Relaxed structures: P-6m2 WC(10-10) on Fm-3m ZrB12(110)

9 cells of WC(10-10) on 2 of ZrB12(110), with [1-219] along [1-1-2]; the film is strained by +3.8% and +0.4% in the plane and −1.1% along its normal. The learned potential PET-MAD placed the film on the substrate, for up to three pairs of terminations. DFT then relaxed up to 6 Å on each side of the interface, with the rest of the substrate held and the rest of the film rigid, and the same atoms of each slab alone.

The interface (96 B, 45 C, 45 W and 8 Zr atoms), relaxed in r2SCAN+rVV10:
194
Lattice="5.2242 7.3882 0 -5.2242 7.3882 0 0 0 35.84" pbc="T T F"
B -1.117 2.263 6.995
B -1.119 5.123 6.992
B -1.117 9.652 6.995
B -1.119 12.511 6.992
B -0.446 3.695 7.246
B -0.446 11.083 7.246
B -1.92 8.357 7.548
B 3.304 8.357 7.548
B -1.921 6.417 7.551
B 3.304 6.417 7.551
B -0.65 7.388 8.332
B 4.574 7.388 8.332
B -4.153 7.389 8.444
B 1.071 7.389 8.444
Zr -2.484 3.701 8.62
Zr -2.484 11.089 8.62
B -3.273 6.047 8.937
B 1.951 6.047 8.937
B -3.273 8.732 8.935
B 1.951 8.732 8.935
B -0.038 3.696 8.972
B -0.038 11.084 8.972
B -1.61 6.194 9.267
B 3.614 6.194 9.267
B -1.61 8.585 9.262
B 3.615 8.585 9.262
B 1.005 2.566 9.854
B 1.003 4.825 9.856
B 1.004 9.955 9.854
B 1.003 12.213 9.856
B -0.775 2.428 10.037
B -0.775 4.963 10.038
B -2.755 7.39 10.015
B 2.47 7.39 10.015
B -0.775 9.817 10.037
B -0.775 12.351 10.038
B -1.697 3.695 10.923
B 1.839 3.695 10.932
B -1.697 11.083 10.923
B 1.839 11.083 10.932
Zr -0.106 7.393 11.061
Zr 5.118 7.393 11.061
B 0.891 2.42 11.701
B 0.891 4.969 11.701
B -2.664 7.388 11.706
B 2.561 7.388 11.706
B 0.891 9.808 11.701
B 0.89 12.357 11.701
B -0.856 2.434 11.789
B -0.857 4.954 11.791
B -0.856 9.822 11.789
B -0.857 12.342 11.791
B -1.739 8.608 12.544
B -1.755 6.135 12.629
B 1.708 6.132 12.617
B 3.468 6.11 12.634
B -3.523 6.168 12.569
B 3.483 8.608 12.555
B -3.503 8.668 12.601
B 0.019 3.699 12.699
B 1.733 8.666 12.674
B 0.073 11.074 12.666
Zr 2.542 3.64 13.345
Zr -2.493 3.725 13.285
B -4.403 7.441 13.463
B -0.861 7.38 13.475
B 0.812 7.37 13.489
B 4.364 7.37 13.457
B -3.478 6.242 14.328
B -1.787 8.639 14.289
B 3.419 8.599 14.28
B -0.025 3.708 14.424
B 1.719 6.172 14.444
B -3.523 8.695 14.398
B 0.214 11.068 14.353
B -1.735 6.181 14.46
B 3.521 6.186 14.475
B 1.619 8.523 14.518
B -1.02 9.89 15.017
B 0.893 12.488 15.112
B -0.85 2.279 15.162
B 0.88 2.468 15.346
B 0.872 4.995 15.31
B -2.622 7.472 15.327
B -0.823 12.336 15.256
B -0.884 4.992 15.405
B 2.637 7.399 15.386
B 0.636 9.692 15.395
B 1.673 11.034 15.646
B -1.886 3.471 15.808
Zr -0.19 7.373 15.934
Zr -5.096 7.503 15.899
B -1.865 11.092 15.889
B 1.77 3.861 16.41
B 0.94 12.204 16.738
B -1.344 2.05 16.833
B -0.907 9.844 16.75
B 0.283 5.139 16.907
B -1.318 4.471 17.026
B 2.913 7.968 16.957
B 0.717 10.547 17.003
B -0.736 11.762 16.985
B -2.626 7.625 17.093
B 0.963 2.564 17.213
C -1.411 8.624 17.823
C -0.296 2.026 18.102
C 1.928 3.588 18.11
C -3.692 6.931 18.114
C 0.37 6.106 18.151
C -2.033 4.503 18.339
C -0.897 12.56 18.326
C 2.669 7.655 18.415
C 0.958 10.097 18.439
W -0.019 4.068 19.036
W 2.354 5.633 19.037
W -1.711 6.508 18.976
W 4.68 7.269 18.998
W 0.654 8.089 19.022
W -3.467 8.941 18.983
W -1.126 10.554 19.049
W 1.199 12.237 19.03
W 2.947 9.747 19.065
C -0.556 7.306 20.643
C -4.612 8.114 20.65
C -2.304 9.748 20.647
C -1.132 3.2 20.697
C 1.19 4.83 20.673
C -2.867 5.676 20.672
C 3.52 6.456 20.687
C 1.791 8.927 20.712
C 0.034 11.392 20.705
W 0.902 2.776 21.486
W -0.836 5.249 21.498
W 1.484 6.88 21.492
W -2.574 7.701 21.482
W 3.811 8.519 21.493
W -0.258 9.344 21.492
W 2.066 10.992 21.505
W -1.999 11.804 21.491
W 0.325 13.455 21.489
C -0.256 1.957 23.161
C 2.066 3.599 23.161
C -1.997 4.42 23.161
C 0.324 6.062 23.161
C -3.739 6.883 23.161
C 2.646 7.704 23.161
C -1.417 8.525 23.161
C 0.905 10.166 23.161
C -0.837 12.629 23.161
W 0.033 4.012 23.98
W 2.355 5.654 23.98
W -1.708 6.475 23.98
W 4.677 7.296 23.98
W 0.614 8.116 23.98
W -3.45 8.937 23.98
W 2.936 9.758 23.98
W -1.128 10.579 23.98
W 1.194 12.221 23.98
C -1.131 3.19 25.642
C 1.191 4.832 25.642
C -2.872 5.653 25.642
C 3.513 6.474 25.642
C -0.55 7.295 25.642
C -4.614 8.116 25.642
C 1.771 8.936 25.642
C -2.292 9.757 25.642
C 0.03 11.399 25.642
W 0.903 2.781 26.484
W -0.838 5.244 26.484
W 1.483 6.886 26.484
W -2.58 7.707 26.484
W 3.805 8.528 26.484
W -0.258 9.349 26.484
W 2.064 10.991 26.484
W -1.999 11.811 26.484
W 0.322 13.453 26.484
C -0.26 1.961 28.19
C 2.062 3.603 28.19
C -2.002 4.424 28.19
C 0.32 6.066 28.19
C -3.743 6.886 28.19
C 2.642 7.707 28.19
C -1.421 8.528 28.19
C 0.901 10.17 28.19
C -0.841 12.633 28.19
W 0.032 4.014 28.863
W 2.354 5.656 28.863
W -1.709 6.477 28.863
W 4.676 7.298 28.863
W 0.612 8.118 28.863
W -3.451 8.939 28.863
W 2.934 9.76 28.863
W -1.129 10.581 28.863
W 1.193 12.223 28.863

The strained slab of P-6m2 WC(10-10) alone (45 C and 45 W atoms), relaxed in r2SCAN+rVV10:
90
Lattice="5.2242 7.3882 0 -5.2242 7.3882 0 0 0 24" pbc="T T F"
C -0.288 1.964 6.78
C 2.034 3.606 6.78
C -2.029 4.427 6.78
C 0.293 6.069 6.78
C -3.771 6.89 6.78
C 2.615 7.711 6.78
C -1.449 8.531 6.78
C 0.873 10.173 6.78
C -0.868 12.636 6.78
W 0.002 4.016 7.339
W 2.324 5.658 7.339
W -1.739 6.479 7.339
W 4.646 7.3 7.339
W 0.583 8.121 7.339
W -3.481 8.942 7.339
W 2.905 9.763 7.339
W -1.159 10.584 7.339
W 1.163 12.225 7.339
C -1.159 3.196 9.049
C 1.163 4.837 9.049
C -2.9 5.658 9.049
C 3.485 6.479 9.049
C -0.578 7.3 9.049
C -4.641 8.121 9.049
C 1.744 8.942 9.049
C -2.319 9.763 9.049
C 0.002 11.405 9.049
W 0.874 2.786 9.851
W -0.868 5.248 9.851
W 1.454 6.89 9.851
W -2.609 7.711 9.851
W 3.776 8.532 9.851
W -0.287 9.353 9.851
W 2.035 10.995 9.851
W -2.029 11.815 9.851
W 0.293 13.457 9.851
C -0.287 1.964 11.523
C 2.035 3.605 11.523
C -2.029 4.426 11.523
C 0.293 6.068 11.523
C -3.77 6.889 11.523
C 2.615 7.71 11.523
C -1.448 8.531 11.523
C 0.874 10.173 11.523
C -0.868 12.635 11.523
W 0.002 4.018 12.342
W 2.324 5.66 12.342
W -1.739 6.481 12.342
W 4.646 7.302 12.342
W 0.583 8.123 12.342
W -3.481 8.944 12.342
W 2.905 9.764 12.342
W -1.159 10.585 12.342
W 1.163 12.227 12.342
C -1.162 3.196 14.004
C 1.16 4.838 14.004
C -2.904 5.659 14.004
C 3.482 6.48 14.004
C -0.582 7.301 14.004
C -4.645 8.122 14.004
C 1.74 8.943 14.004
C -2.323 9.764 14.004
C -0.001 11.405 14.004
W 0.872 2.788 14.846
W -0.87 5.25 14.846
W 1.452 6.892 14.846
W -2.611 7.713 14.846
W 3.774 8.534 14.846
W -0.289 9.355 14.846
W 2.033 10.997 14.846
W -2.031 11.818 14.846
W 0.291 13.46 14.846
C -0.291 1.967 16.552
C 2.03 3.609 16.552
C -2.033 4.43 16.552
C 0.289 6.072 16.552
C -3.774 6.893 16.552
C 2.611 7.714 16.552
C -1.452 8.534 16.552
C 0.869 10.176 16.552
C -0.872 12.639 16.552
W 0.001 4.02 17.226
W 2.323 5.662 17.226
W -1.741 6.483 17.226
W 4.644 7.304 17.226
W 0.581 8.125 17.226
W -3.482 8.946 17.226
W 2.903 9.767 17.226
W -1.16 10.588 17.226
W 1.162 12.229 17.226

The interface (96 B, 45 C, 45 W and 8 Zr atoms), relaxed in r2SCAN+rVV10:
194
Lattice="5.2242 7.3882 0 -5.2242 7.3882 0 0 0 34.56" pbc="T T F"
B -1.998 3.687 6.592
B -1.998 11.075 6.592
B 1.582 3.691 6.683
Zr -0.214 7.382 6.656
Zr 5.011 7.382 6.656
B 1.582 11.079 6.683
B 0.701 2.266 7.02
B 0.702 5.113 7.025
B 0.701 9.654 7.02
B 0.702 12.501 7.025
B -0.953 2.465 7.089
B -0.955 4.912 7.107
B -0.953 9.853 7.089
B -0.955 12.301 7.107
B -2.458 7.388 7.182
B 2.766 7.388 7.182
B -3.619 6.328 7.892
B 1.606 6.328 7.892
B -3.62 8.443 7.888
B 1.604 8.443 7.888
B 0.226 3.69 7.951
B 0.226 11.078 7.951
B -1.837 6.052 8.059
B 3.388 6.052 8.059
B -1.84 8.726 8.055
B 3.384 8.726 8.055
B -0.952 7.389 8.935
B 4.272 7.389 8.935
B -4.474 7.389 8.977
B 0.75 7.389 8.977
Zr -2.553 3.704 9.135
Zr -2.553 11.093 9.135
B 0.058 3.694 9.678
B -3.512 6.122 9.739
B 1.713 6.122 9.739
B -3.514 8.656 9.738
B 1.711 8.656 9.738
B 0.058 11.082 9.678
B -1.76 6.105 9.816
B 3.464 6.105 9.816
B -1.761 8.676 9.811
B 3.463 8.676 9.811
B 0.889 2.446 10.611
B -0.878 2.469 10.613
B -0.877 4.921 10.614
B 0.89 4.944 10.611
B 0.889 9.834 10.611
B -0.878 9.857 10.613
B -0.877 12.309 10.614
B 0.89 12.332 10.611
B -2.639 7.39 10.66
B 2.585 7.39 10.66
Zr -5.179 7.415 11.325
Zr -0.168 7.374 11.383
B -1.716 3.679 11.539
B 1.826 3.681 11.542
B 1.819 11.097 11.46
B -1.713 11.104 11.612
B -0.789 2.393 12.38
B 0.936 2.42 12.41
B -0.795 4.959 12.387
B -2.688 7.314 12.351
B 2.43 7.446 12.377
B -0.862 9.755 12.386
B -0.821 12.474 12.38
B 1.004 4.943 12.458
B 0.944 10.032 12.495
B 0.919 12.172 12.456
B -1.715 6.093 13.238
B 3.644 6.427 13.168
B 3.656 8.465 13.154
B -1.771 8.562 13.206
B 0.056 3.723 13.316
B -3.509 6.036 13.264
B -3.544 8.544 13.263
B 1.903 8.839 13.309
B -0.233 11.088 13.332
B 1.943 6.072 13.426
B 0.935 7.494 13.836
Zr -2.393 3.748 13.92
B -0.774 7.37 13.991
Zr -2.664 10.918 13.98
B -4.351 7.277 14.488
B 4.367 7.415 14.501
B 3.451 8.888 14.835
B 3.297 6.052 14.894
B 0.124 3.863 15.03
B -3.427 5.778 15.007
B -1.737 8.345 15.031
B 1.688 8.569 15.035
B -3.481 8.693 15.006
B -1.633 6.275 15.081
B 1.602 6.556 15.099
B -0.361 10.941 15.093
B -0.927 2.719 15.842
B -3.063 7.247 15.828
B 2.926 7.595 15.813
B 0.917 9.92 15.792
B 1.046 11.705 15.763
B 0.866 2.548 15.854
B -0.875 9.466 15.929
B -0.847 12.41 15.884
B -1.077 4.809 15.988
B 0.377 5.822 15.987
C -0.066 2.314 17.233
C 1.209 10.67 17.225
C -0.628 12.981 17.342
C -1.727 4.846 17.431
C 0.483 6.466 17.437
C -3.45 7.293 17.371
C 2.913 8.005 17.37
C -1.156 9.035 17.422
C 2.227 3.994 17.506
W 2.564 6.046 18.134
W 4.911 7.661 18.086
W 0.836 8.561 18.068
W -3.238 9.388 18.107
W 3.2 10.154 18.076
W -0.955 11.015 18.134
W 1.437 12.625 18.082
W 0.236 4.474 18.171
W -1.499 6.917 18.152
C -4.392 8.521 19.744
C 2.001 9.346 19.734
C 0.264 11.81 19.747
C -0.908 3.584 19.781
C 1.418 5.248 19.801
C -2.64 6.065 19.775
C 3.743 6.873 19.763
C -0.309 7.725 19.76
C -2.078 10.168 19.785
W 1.131 3.181 20.595
W -0.611 5.652 20.595
W 1.712 7.303 20.579
W -2.356 8.112 20.587
W 4.031 8.935 20.571
W -0.026 9.752 20.575
W 2.289 11.397 20.575
W -1.771 12.22 20.595
W 0.549 13.859 20.576
C -0.032 2.369 22.251
C 2.289 4.011 22.251
C -1.774 4.832 22.251
C 0.548 6.473 22.251
C -3.515 7.294 22.251
C 2.87 8.115 22.251
C -1.193 8.936 22.251
C 1.129 10.578 22.251
C -0.613 13.041 22.251
W 0.257 4.423 23.07
W 2.579 6.065 23.07
W -1.484 6.886 23.07
W 4.901 7.707 23.07
W 0.838 8.528 23.07
W -3.226 9.349 23.07
W 3.159 10.17 23.07
W -0.904 10.991 23.07
W 1.418 12.633 23.07
C -0.907 3.602 24.733
C 1.415 5.243 24.733
C -2.649 6.064 24.733
C 3.737 6.885 24.733
C -0.327 7.706 24.733
C -4.39 8.527 24.733
C 1.995 9.348 24.733
C -2.068 10.169 24.733
C 0.254 11.811 24.733
W 1.127 3.193 25.575
W -0.615 5.656 25.575
W 1.707 7.297 25.575
W -2.356 8.118 25.575
W 4.029 8.939 25.575
W -0.034 9.76 25.575
W 2.288 11.402 25.575
W -1.776 12.223 25.575
W 0.546 13.865 25.575
C -0.036 2.373 27.28
C 2.285 4.014 27.28
C -1.778 4.835 27.28
C 0.544 6.477 27.28
C -3.519 7.298 27.28
C 2.866 8.119 27.28
C -1.197 8.94 27.28
C 1.124 10.582 27.28
C -0.617 13.044 27.28
W 0.256 4.426 27.954
W 2.578 6.067 27.954
W -1.486 6.888 27.954
W 4.899 7.709 27.954
W 0.836 8.53 27.954
W -3.227 9.351 27.954
W 3.158 10.172 27.954
W -0.905 10.993 27.954
W 1.417 12.635 27.954

The interface (96 B, 45 C, 45 W and 8 Zr atoms), relaxed in r2SCAN+rVV10:
194
Lattice="5.2242 7.3882 0 -5.2242 7.3882 0 0 0 34.56" pbc="T T F"
B -0.582 2.159 6.814
B 0.955 2.855 6.758
B 0.957 4.535 6.759
B -0.584 5.229 6.818
B -3.035 7.387 6.788
B 2.189 7.387 6.788
B -0.582 9.547 6.814
B 0.955 10.243 6.758
B 0.957 11.924 6.759
B -0.584 12.617 6.818
B -1.657 6.423 7.199
B 3.567 6.423 7.199
B -1.656 8.355 7.203
B 3.568 8.355 7.203
B -3.436 5.909 7.447
B 1.788 5.909 7.447
B -3.439 8.864 7.442
B 1.785 8.864 7.442
B -0.351 3.694 7.505
B -0.351 11.082 7.505
B -4.25 7.387 8.144
B 0.974 7.387 8.144
B -0.729 7.388 8.325
B 4.495 7.388 8.325
Zr -2.586 3.698 8.561
Zr -2.586 11.086 8.561
B -0.104 3.696 9.219
B -3.466 6.097 9.207
B -1.708 6.145 9.153
B 1.758 6.097 9.207
B 3.516 6.145 9.153
B -1.706 8.631 9.155
B 3.518 8.631 9.155
B -3.467 8.677 9.206
B 1.757 8.677 9.206
B -0.104 11.084 9.219
B 0.881 2.46 10.047
B 0.882 9.848 10.047
B -0.888 2.402 10.071
B 0.88 4.931 10.051
B -0.891 4.986 10.07
B -2.626 7.388 10.059
B 2.598 7.388 10.059
B -0.888 9.79 10.071
B 0.88 12.319 10.051
B -0.891 12.374 10.07
Zr 0 0 10.943
B -1.773 3.694 10.943
B 1.772 3.694 10.943
Zr 0 7.388 10.943
B -1.773 11.082 10.943
B 1.773 11.082 10.943
B -2.621 7.407 11.745
B 2.61 7.368 11.74
B -0.903 2.471 11.847
B 0.869 9.865 11.85
B 0.867 12.297 11.841
B 0.869 2.513 11.87
B -0.91 4.925 11.861
B 0.869 4.883 11.888
B -0.91 9.885 11.903
B -0.903 12.273 11.88
B -3.509 6.117 12.606
B -1.773 6.109 12.645
B 3.469 6.086 12.642
B -3.513 8.685 12.631
B 1.722 8.652 12.614
B 3.466 8.663 12.605
B 1.724 6.093 12.668
B -1.775 8.695 12.693
B -0.052 3.697 12.868
B 0.022 11.079 12.87
Zr 2.606 11.045 13.342
Zr 2.602 3.718 13.421
B -4.393 7.399 13.379
B -0.874 7.389 13.4
B 0.834 7.391 13.4
B 4.351 7.379 13.371
B -3.531 6.187 14.365
B -1.763 6.217 14.449
B 3.503 6.187 14.421
B -3.533 8.582 14.42
B 1.734 8.568 14.434
B 3.489 8.607 14.353
B 1.76 6.227 14.499
B -1.785 8.538 14.518
B -0.217 3.674 14.609
B 0.19 11.112 14.612
B -0.904 2.289 15.375
B 0.826 2.337 15.418
B -0.881 5.108 15.442
B 2.699 7.461 15.441
B 0.868 9.676 15.443
B -0.866 12.427 15.41
B 0.855 12.502 15.401
B -2.723 7.314 15.461
Zr -0.005 7.386 15.56
Zr 5.201 7.399 15.588
B -1.776 3.669 15.739
B 0.881 5.235 15.699
B -0.895 9.533 15.705
B 1.752 11.129 15.732
B 1.729 3.749 15.848
B -1.758 11.007 15.852
C -1.413 4.572 17.047
C -3.172 7.073 17.048
C 3.152 7.702 17.042
C 1.4 10.209 17.042
C 0.309 2.004 17.085
C -0.316 12.768 17.066
C 2.603 3.687 17.265
C 0.854 6.125 17.271
C -0.862 8.644 17.272
W -1.722 2.442 17.824
W 1.71 12.332 17.826
W 0.596 4.107 17.953
W 2.897 5.757 18
W -1.191 6.574 17.988
W 1.18 8.201 17.985
W -2.908 9.012 18.004
W -0.61 10.666 17.952
W 5.218 7.386 18.093
C -0.596 3.276 19.563
C 1.731 4.926 19.634
C -2.347 5.73 19.592
C -0.003 7.384 19.627
C 2.337 9.042 19.59
C -1.74 9.845 19.636
C 0.584 11.498 19.565
C 4.032 6.548 19.651
C -4.044 8.226 19.652
W 1.444 2.878 20.437
W -0.304 5.331 20.433
W 2.024 6.979 20.437
W -2.034 7.793 20.437
W 4.34 8.637 20.435
W 0.294 9.441 20.432
W 2.607 11.081 20.391
W -1.455 11.895 20.435
W 0.873 13.523 20.435
C 0.285 2.049 22.099
C 2.607 3.691 22.099
C -1.456 4.512 22.099
C 0.866 6.154 22.099
C -3.197 6.975 22.099
C 3.188 7.796 22.099
C -0.876 8.617 22.099
C 1.446 10.258 22.099
C -0.295 12.721 22.099
W 0.575 4.104 22.918
W 2.897 5.746 22.918
W -1.167 6.566 22.918
W 5.218 7.387 22.918
W 1.155 8.208 22.918
W -2.908 9.029 22.918
W 3.477 9.85 22.918
W -0.586 10.671 22.918
W 1.736 12.313 22.918
C -0.59 3.282 24.581
C 1.732 4.924 24.581
C -2.331 5.745 24.581
C 4.054 6.566 24.581
C -0.009 7.386 24.581
C -4.072 8.207 24.581
C 2.313 9.028 24.581
C -1.75 9.849 24.581
C 0.572 11.491 24.581
W 1.444 2.873 25.422
W -0.297 5.336 25.422
W 2.025 6.978 25.422
W -2.038 7.799 25.422
W 4.347 8.62 25.422
W 0.283 9.441 25.422
W 2.605 11.082 25.422
W -1.458 11.903 25.422
W 0.864 13.545 25.422
C 0.281 2.053 27.128
C 2.603 3.695 27.128
C -1.46 4.516 27.128
C 0.862 6.157 27.128
C -3.202 6.978 27.128
C 3.183 7.799 27.128
C -0.88 8.62 27.128
C 1.442 10.262 27.128
C -0.299 12.725 27.128
W 0.573 4.106 27.802
W 2.895 5.748 27.802
W -1.168 6.569 27.802
W 5.217 7.389 27.802
W 1.154 8.21 27.802
W -2.909 9.031 27.802
W 3.476 9.852 27.802
W -0.588 10.673 27.802
W 1.734 12.315 27.802
